Relaxed structures from a DFT study of these cases:
- tricarbonyl(cycloheptatriene)molybdenum adsorbed on a full inhibitor layer of aniline (bound by aniline → C6H6N* + ½ H2; 2.6 per nm²) on bare Mo(110)
- the reaction Mo(cht)(CO)3 → Mo(cht)(CO)2* + CO* (Mo(cht)(CO)3 = tricarbonyl(cycloheptatriene)molybdenum) at a full inhibitor layer of aniline (bound by aniline → C6H6N* + ½ H2; 2.6 per nm²) on bare Mo(110)
- tricarbonyl(cycloheptatriene)molybdenum adsorbed on a full inhibitor layer of aniline (bound by aniline → C6H6N* + ½ H2; 2.6 per nm²), less one molecule per cell, on bare Mo(110)
- the reaction Mo(cht)(CO)3 → Mo(cht)(CO)2* + CO* (Mo(cht)(CO)3 = tricarbonyl(cycloheptatriene)molybdenum) at a full inhibitor layer of aniline (bound by aniline → C6H6N* + ½ H2; 2.6 per nm²), less one molecule per cell, on bare Mo(110)

They can include metastable forms and reference structures, such as a clean host or a free molecule. Learned potentials proposed many of the starting structures, and made any amorphous part.

A slab (C28H26Mo89N3O3), relaxed in r2SCAN+rVV10 with the first 44 atoms held:
149
Lattice="12.9631 0 0 -6.1003 11.8623 0 0 0 25" pbc="T T F"
Mo 6.482 0 6
Mo 9.15 0.539 6
Mo 11.819 1.078 6
Mo 1.525 1.618 6
Mo 4.194 2.157 6
Mo 6.863 2.696 6
Mo 9.532 3.235 6
Mo -0.762 3.774 6
Mo 1.906 4.314 6
Mo 4.575 4.853 6
Mo 7.244 5.392 6
Mo -3.05 5.931 6
Mo -0.381 6.47 6
Mo 2.288 7.01 6
Mo 4.957 7.549 6
Mo 7.625 8.088 6
Mo -2.669 8.627 6
Mo 0 9.166 6
Mo 2.669 9.706 6
Mo 5.338 10.245 6
Mo -4.957 10.784 6
Mo -2.288 11.323 6
Mo 0 0 8.223
Mo 2.669 0.539 8.223
Mo 5.338 1.078 8.223
Mo 8.007 1.618 8.223
Mo 10.676 2.157 8.223
Mo 0.381 2.696 8.223
Mo 3.05 3.235 8.223
Mo 5.719 3.774 8.223
Mo 8.388 4.314 8.223
Mo -1.906 4.853 8.223
Mo 0.763 5.392 8.223
Mo 3.431 5.931 8.223
Mo 6.1 6.47 8.223
Mo 8.769 7.01 8.223
Mo -1.525 7.549 8.223
Mo 1.144 8.088 8.223
Mo 3.813 8.627 8.223
Mo 6.482 9.166 8.223
Mo -3.813 9.706 8.223
Mo -1.144 10.245 8.223
Mo 1.525 10.784 8.223
Mo 4.194 11.323 8.223
Mo 6.48 0.027 10.421
Mo 4.178 2.165 10.441
Mo 6.862 2.692 10.411
Mo 9.54 3.21 10.438
Mo -0.76 3.801 10.43
Mo 4.571 4.854 10.417
Mo -3.039 5.947 10.446
Mo 2.291 6.996 10.432
Mo 4.972 7.547 10.403
Mo 0.002 9.162 10.436
Mo -4.951 10.755 10.442
Mo -2.292 11.331 10.438
Mo 9.138 0.519 10.46
Mo 11.809 1.075 10.498
Mo 1.507 1.577 10.459
Mo 1.892 4.297 10.484
Mo 7.233 5.396 10.462
Mo -0.368 6.466 10.493
Mo 7.629 8.092 10.475
Mo -2.665 8.619 10.507
Mo 2.651 9.716 10.463
Mo 5.331 10.254 10.467
Mo 2.636 0.567 12.587
Mo 5.327 1.111 12.637
Mo 10.668 2.089 12.56
Mo 2.995 3.226 12.555
Mo 5.612 3.742 12.626
Mo 8.355 4.264 12.58
Mo -1.98 4.873 12.582
Mo 3.418 5.935 12.617
Mo 6.112 6.387 12.626
Mo 3.918 8.57 12.582
Mo -1.051 10.384 12.585
Mo 1.592 10.765 12.589
Mo 8.003 1.65 12.69
Mo 0.255 2.785 12.689
Mo 1.148 8.091 12.672
Mo 6.544 9.132 12.699
Mo -3.746 9.668 12.734
Mo 4.159 11.303 12.746
Mo 6.826 11.728 12.722
Mo 0.87 5.447 12.754
Mo 8.757 6.913 12.754
Mo -1.501 7.638 12.762
C -2.486 6.351 14.195
C 8.076 8.474 14.229
N 7.364 5.631 14.281
C -1.971 9.459 14.268
N 2.7 10.602 14.402
N 0.371 4.146 14.529
C 7.094 4.238 14.52
C 1.514 0.551 14.647
C 1.606 2.031 14.561
O -2.205 5.136 14.649
C 2.638 9.183 14.6
C -0.891 2.092 14.692
C 8.193 3.285 14.704
O 6.824 8.6 14.672
O -1.149 10.383 14.69
C 12.006 0.637 14.847
C 6.548 1.43 14.784
C 5.468 2.398 14.78
C 0.384 2.779 14.789
C 5.742 3.817 14.805
H -0.538 4.51 14.836
C 2.69 6.313 14.845
C 3.915 7.067 14.761
C 3.896 8.515 14.768
C 7.908 1.889 14.913
H 2.508 2.526 14.942
C 1.422 7.04 14.876
C 1.406 8.479 14.858
H 2.399 0.017 15.011
H 11.206 2.679 15.009
H 9.145 3.68 15.05
C -5.848 11.775 14.955
H 6.318 0.432 15.148
H 7.701 6.128 15.111
H 4.823 6.614 15.147
H 4.524 2.076 15.205
Mo -3.093 8.086 15.16
H 0.537 9.032 15.198
H 4.721 9.061 15.206
H 2.403 11.141 15.213
H 11.104 0.198 15.268
H 5.059 4.495 15.297
H 2.71 5.349 15.342
H 0.577 6.551 15.347
H 7.103 10.765 15.343
H 8.628 1.296 15.464
H 9.437 5.264 16.845
H -4.613 10.25 16.751
H -1.429 6.217 16.859
H -2.278 10.347 16.933
C -2.238 6.925 16.996
C -4.137 9.299 16.959
C 9.422 6.327 17.068
C -1.859 8.281 17.118
H -0.797 8.498 17.097
C -2.744 9.378 17.079
H 7.347 6.187 17.303
C 8.193 6.869 17.302
H 6.885 8.518 17.276
C 7.9 8.298 17.612
H 7.9 8.452 18.702

A slab (C18H18Mo88N3), relaxed in r2SCAN+rVV10 with the first 44 atoms held:
127
Lattice="12.9631 0 0 -6.1003 11.8623 0 0 0 22.5" pbc="T T F"
Mo 6.482 0 6
Mo 9.15 0.539 6
Mo 11.819 1.078 6
Mo 1.525 1.618 6
Mo 4.194 2.157 6
Mo 6.863 2.696 6
Mo 9.532 3.235 6
Mo -0.762 3.774 6
Mo 1.906 4.314 6
Mo 4.575 4.853 6
Mo 7.244 5.392 6
Mo -3.05 5.931 6
Mo -0.381 6.47 6
Mo 2.288 7.01 6
Mo 4.957 7.549 6
Mo 7.625 8.088 6
Mo -2.669 8.627 6
Mo 0 9.166 6
Mo 2.669 9.706 6
Mo 5.338 10.245 6
Mo -4.957 10.784 6
Mo -2.288 11.323 6
Mo 0 0 8.223
Mo 2.669 0.539 8.223
Mo 5.338 1.078 8.223
Mo 8.007 1.618 8.223
Mo 10.676 2.157 8.223
Mo 0.381 2.696 8.223
Mo 3.05 3.235 8.223
Mo 5.719 3.774 8.223
Mo 8.388 4.314 8.223
Mo -1.906 4.853 8.223
Mo 0.763 5.392 8.223
Mo 3.431 5.931 8.223
Mo 6.1 6.47 8.223
Mo 8.769 7.01 8.223
Mo -1.525 7.549 8.223
Mo 1.144 8.088 8.223
Mo 3.813 8.627 8.223
Mo 6.482 9.166 8.223
Mo -3.813 9.706 8.223
Mo -1.144 10.245 8.223
Mo 1.525 10.784 8.223
Mo 4.194 11.323 8.223
Mo 6.869 2.691 10.436
Mo 9.532 3.203 10.429
Mo -0.76 3.802 10.425
Mo 4.575 4.85 10.424
Mo 2.295 7.002 10.448
Mo 4.956 7.537 10.387
Mo 0.002 9.185 10.444
Mo -4.938 10.77 10.44
Mo 6.474 0.036 10.457
Mo 9.143 0.512 10.476
Mo 11.816 1.078 10.493
Mo 1.508 1.579 10.464
Mo 4.178 2.164 10.463
Mo 1.891 4.303 10.496
Mo 7.23 5.387 10.474
Mo -3.05 5.932 10.462
Mo -0.351 6.492 10.476
Mo 7.615 8.069 10.459
Mo -2.67 8.613 10.464
Mo 2.65 9.722 10.475
Mo 5.342 10.253 10.491
Mo -2.263 11.331 10.451
Mo 10.647 2.116 12.546
Mo -1.904 4.916 12.513
Mo -3.832 9.647 12.546
Mo 2.658 0.552 12.602
Mo 2.991 3.226 12.574
Mo 5.627 3.753 12.626
Mo 8.422 4.319 12.624
Mo 3.442 5.939 12.613
Mo 6.172 6.473 12.63
Mo -1.551 7.543 12.58
Mo 3.938 8.556 12.606
Mo 6.537 9.133 12.599
Mo -1.136 10.261 12.558
Mo 1.532 10.772 12.613
Mo 5.325 1.057 12.674
Mo 8.003 1.674 12.711
Mo 0.245 2.783 12.694
Mo 8.8 6.981 12.662
Mo 1.148 8.116 12.703
Mo 4.156 11.305 12.749
Mo 0.892 5.494 12.819
Mo 6.841 11.763 12.79
N 7.465 5.709 14.285
N 2.708 10.591 14.393
N 0.17 4.192 14.507
C 7.146 4.318 14.528
C 1.509 0.666 14.643
C 1.536 2.156 14.584
C 2.636 9.17 14.591
C -0.948 2.05 14.677
C 8.223 3.352 14.748
C 3.871 7.023 14.726
C 6.553 1.52 14.804
C 5.484 2.504 14.786
C 0.267 2.825 14.805
C 5.781 3.915 14.797
H -0.75 4.521 14.818
C 2.623 6.288 14.828
C 3.896 8.48 14.772
C 12.021 0.6 14.89
C 7.919 1.955 14.939
H 11.092 2.584 14.935
C 1.373 7.045 14.886
C 1.398 8.487 14.886
H 2.442 0.179 14.958
H 2.416 2.677 14.98
C -5.788 11.817 15.027
H 7.913 6.16 15.085
H 4.754 6.544 15.139
H 6.315 0.535 15.194
H 4.532 2.203 15.208
H 9.16 3.721 15.154
H 2.465 11.135 15.22
H 11.139 0.138 15.327
H 5.105 4.6 15.292
H 0.563 9.044 15.293
H 4.689 8.993 15.307
H 2.644 5.345 15.367
H 0.534 6.581 15.39
H 8.616 1.351 15.509
H 7.258 10.839 15.479

A slab (C18H18Mo88N3), relaxed in r2SCAN+rVV10 with the first 44 atoms held:
127
Lattice="12.9631 0 0 -6.1003 11.8623 0 0 0 22.5" pbc="T T F"
Mo 6.482 0 6
Mo 9.15 0.539 6
Mo 11.819 1.078 6
Mo 1.525 1.618 6
Mo 4.194 2.157 6
Mo 6.863 2.696 6
Mo 9.532 3.235 6
Mo -0.762 3.774 6
Mo 1.906 4.314 6
Mo 4.575 4.853 6
Mo 7.244 5.392 6
Mo -3.05 5.931 6
Mo -0.381 6.47 6
Mo 2.288 7.01 6
Mo 4.957 7.549 6
Mo 7.625 8.088 6
Mo -2.669 8.627 6
Mo 0 9.166 6
Mo 2.669 9.706 6
Mo 5.338 10.245 6
Mo -4.957 10.784 6
Mo -2.288 11.323 6
Mo 0 0 8.223
Mo 2.669 0.539 8.223
Mo 5.338 1.078 8.223
Mo 8.007 1.618 8.223
Mo 10.676 2.157 8.223
Mo 0.381 2.696 8.223
Mo 3.05 3.235 8.223
Mo 5.719 3.774 8.223
Mo 8.388 4.314 8.223
Mo -1.906 4.853 8.223
Mo 0.763 5.392 8.223
Mo 3.431 5.931 8.223
Mo 6.1 6.47 8.223
Mo 8.769 7.01 8.223
Mo -1.525 7.549 8.223
Mo 1.144 8.088 8.223
Mo 3.813 8.627 8.223
Mo 6.482 9.166 8.223
Mo -3.813 9.706 8.223
Mo -1.144 10.245 8.223
Mo 1.525 10.784 8.223
Mo 4.194 11.323 8.223
Mo 11.819 1.055 10.44
Mo 1.539 1.567 10.404
Mo 6.878 2.701 10.437
Mo -0.781 3.798 10.448
Mo 4.575 4.863 10.431
Mo 9.886 5.949 10.437
Mo 4.944 7.54 10.391
Mo -0.002 9.187 10.443
Mo -4.945 10.759 10.442
Mo 6.482 0.043 10.465
Mo 9.17 0.541 10.519
Mo 4.195 2.167 10.465
Mo 9.547 3.228 10.453
Mo 1.915 4.308 10.473
Mo 7.224 5.399 10.462
Mo -0.363 6.47 10.494
Mo 2.282 7.002 10.454
Mo 7.61 8.082 10.466
Mo -2.672 8.613 10.464
Mo 2.638 9.727 10.472
Mo 5.329 10.242 10.472
Mo -2.262 11.323 10.47
Mo 0.487 2.662 12.493
Mo 2.676 0.539 12.569
Mo 3.013 3.279 12.577
Mo 5.633 3.779 12.621
Mo 8.449 4.32 12.599
Mo -1.841 4.854 12.642
Mo 3.419 5.95 12.631
Mo 6.152 6.492 12.615
Mo -1.58 7.57 12.572
Mo 3.918 8.582 12.583
Mo 6.525 9.161 12.603
Mo -3.853 9.656 12.581
Mo -1.126 10.26 12.571
Mo 1.523 10.773 12.617
Mo 5.341 1.073 12.685
Mo 8.014 1.706 12.727
Mo 10.777 2.123 12.717
Mo 8.789 6.963 12.66
Mo 1.139 8.103 12.722
Mo 6.85 11.806 12.683
Mo 0.722 5.478 12.792
Mo 4.138 11.344 12.752
N 7.423 5.773 14.283
N -0.623 4.56 14.397
N 2.693 10.603 14.395
C 7.103 4.376 14.503
C 0.987 1.13 14.598
C 0.846 2.594 14.635
C -0.506 3.136 14.552
C 2.672 9.182 14.595
C 8.181 3.414 14.722
C 11.501 0.855 14.82
C 6.524 1.572 14.798
C 11.303 2.296 14.849
C 5.456 2.557 14.789
C 5.749 3.967 14.796
C 3.989 7.083 14.761
C 3.959 8.54 14.754
C -0.134 0.278 14.876
H 1.976 0.746 14.895
C 7.893 2.014 14.934
C 2.787 6.311 14.876
C 1.501 7.009 14.876
C 1.46 8.453 14.893
H 1.614 3.191 15.128
H 9.109 3.811 15.117
H 7.795 6.233 15.116
H 4.911 6.644 15.132
H 6.289 0.59 15.199
H 4.495 2.258 15.193
H 2.454 11.141 15.227
H 10.712 0.25 15.263
H 5.059 4.658 15.257
H -0.857 5.052 15.259
H 0.609 8.974 15.314
H 4.748 9.095 15.253
H 2.839 5.361 15.398
H 0.68 6.507 15.375
H 6.884 11.195 15.381
H 8.58 1.434 15.54
H 10.502 2.702 15.458

A slab (C28H26Mo89N3O3), relaxed in r2SCAN+rVV10 with the first 44 atoms held:
149
Lattice="12.9631 0 0 -6.1003 11.8623 0 0 0 25" pbc="T T F"
Mo 6.482 0 6
Mo 9.15 0.539 6
Mo 11.819 1.078 6
Mo 1.525 1.618 6
Mo 4.194 2.157 6
Mo 6.863 2.696 6
Mo 9.532 3.235 6
Mo -0.762 3.774 6
Mo 1.906 4.314 6
Mo 4.575 4.853 6
Mo 7.244 5.392 6
Mo -3.05 5.931 6
Mo -0.381 6.47 6
Mo 2.288 7.01 6
Mo 4.957 7.549 6
Mo 7.625 8.088 6
Mo -2.669 8.627 6
Mo 0 9.166 6
Mo 2.669 9.706 6
Mo 5.338 10.245 6
Mo -4.957 10.784 6
Mo -2.288 11.323 6
Mo 0 0 8.223
Mo 2.669 0.539 8.223
Mo 5.338 1.078 8.223
Mo 8.007 1.618 8.223
Mo 10.676 2.157 8.223
Mo 0.381 2.696 8.223
Mo 3.05 3.235 8.223
Mo 5.719 3.774 8.223
Mo 8.388 4.314 8.223
Mo -1.906 4.853 8.223
Mo 0.763 5.392 8.223
Mo 3.431 5.931 8.223
Mo 6.1 6.47 8.223
Mo 8.769 7.01 8.223
Mo -1.525 7.549 8.223
Mo 1.144 8.088 8.223
Mo 3.813 8.627 8.223
Mo 6.482 9.166 8.223
Mo -3.813 9.706 8.223
Mo -1.144 10.245 8.223
Mo 1.525 10.784 8.223
Mo 4.194 11.323 8.223
Mo 11.775 1.051 10.446
Mo 1.506 1.587 10.39
Mo 6.885 2.7 10.415
Mo -0.79 3.798 10.411
Mo 4.592 4.845 10.432
Mo 2.325 6.989 10.406
Mo 4.983 7.534 10.402
Mo 7.621 8.087 10.445
Mo -4.992 10.773 10.4
Mo -2.307 11.357 10.416
Mo 6.455 0.02 10.478
Mo 9.139 0.516 10.509
Mo 4.183 2.176 10.453
Mo 9.549 3.236 10.464
Mo 1.922 4.318 10.462
Mo 7.252 5.393 10.453
Mo -3.033 5.955 10.486
Mo -0.344 6.464 10.523
Mo -2.652 8.635 10.475
Mo 0.008 9.186 10.492
Mo 2.639 9.701 10.488
Mo 5.312 10.242 10.461
Mo 0.405 2.682 12.42
Mo 2.577 0.566 12.539
Mo 5.304 1.174 12.647
Mo 2.969 3.256 12.584
Mo 5.647 3.745 12.642
Mo 8.365 4.294 12.604
Mo 6.17 6.394 12.615
Mo 4.005 8.552 12.563
Mo -3.866 9.715 12.584
Mo 6.82 11.802 12.637
Mo 8.017 1.671 12.729
Mo 10.709 2.079 12.698
Mo 0.79 5.397 12.672
Mo 3.495 5.874 12.668
Mo 8.811 6.99 12.704
Mo -1.431 7.706 12.718
Mo 6.555 9.161 12.702
Mo -1.44 10.493 12.705
Mo 1.519 10.762 12.676
Mo -1.892 4.885 12.767
Mo 1.408 7.905 12.795
Mo 4.106 11.308 12.75
C 0.006 9.201 13.435
C -2.577 6.56 14.213
O 0.057 10.299 14.217
N -0.233 4.453 14.299
N 7.472 5.631 14.281
C 8.176 8.738 14.299
N 2.827 10.442 14.38
C 1.096 0.937 14.541
C 1.097 2.412 14.533
C 7.143 4.255 14.539
C -0.19 3.061 14.558
C 2.887 9.018 14.596
C 8.208 3.271 14.728
C 4.393 7.045 14.741
C 4.224 8.485 14.727
C -0.105 0.209 14.848
H 2.045 0.461 14.84
C 11.589 0.892 14.835
C 6.499 1.474 14.795
C 11.527 2.337 14.8
C 5.451 2.475 14.794
C 5.779 3.882 14.811
O -2.567 5.381 14.765
O 6.979 8.804 14.765
C 7.875 1.884 14.936
H 1.966 2.952 14.933
C 3.277 6.164 14.9
C 1.954 6.755 14.926
H -0.702 4.97 15.045
H 7.993 6.072 15.041
C 1.778 8.175 14.98
Mo -2.884 8.476 14.975
H 9.147 3.645 15.111
H 5.373 6.7 15.061
H 6.245 0.481 15.151
H 4.486 2.195 15.202
H 4.965 9.111 15.2
H 2.529 10.963 15.205
H 10.762 0.36 15.3
H 5.136 4.581 15.32
H 6.809 11.074 15.271
H 10.776 2.841 15.404
H 3.403 5.216 15.41
H 1.166 6.149 15.357
H 8.56 1.267 15.506
H 0.913 8.583 15.472
H -2.124 11.304 16.005
H -4.442 10.864 16.224
H -0.375 9.787 16.409
C -2.422 10.342 16.414
C -1.373 9.41 16.579
C -3.777 10.081 16.557
H -0.551 7.473 16.814
C -1.487 8.022 16.846
H -2.465 6.157 16.92
H 8.239 6.868 16.893
C 8.993 7.65 16.906
C -2.644 7.225 16.976
H 7.475 9.085 17.293
C -4.407 9.006 17.4
H -4.17 9.132 18.465
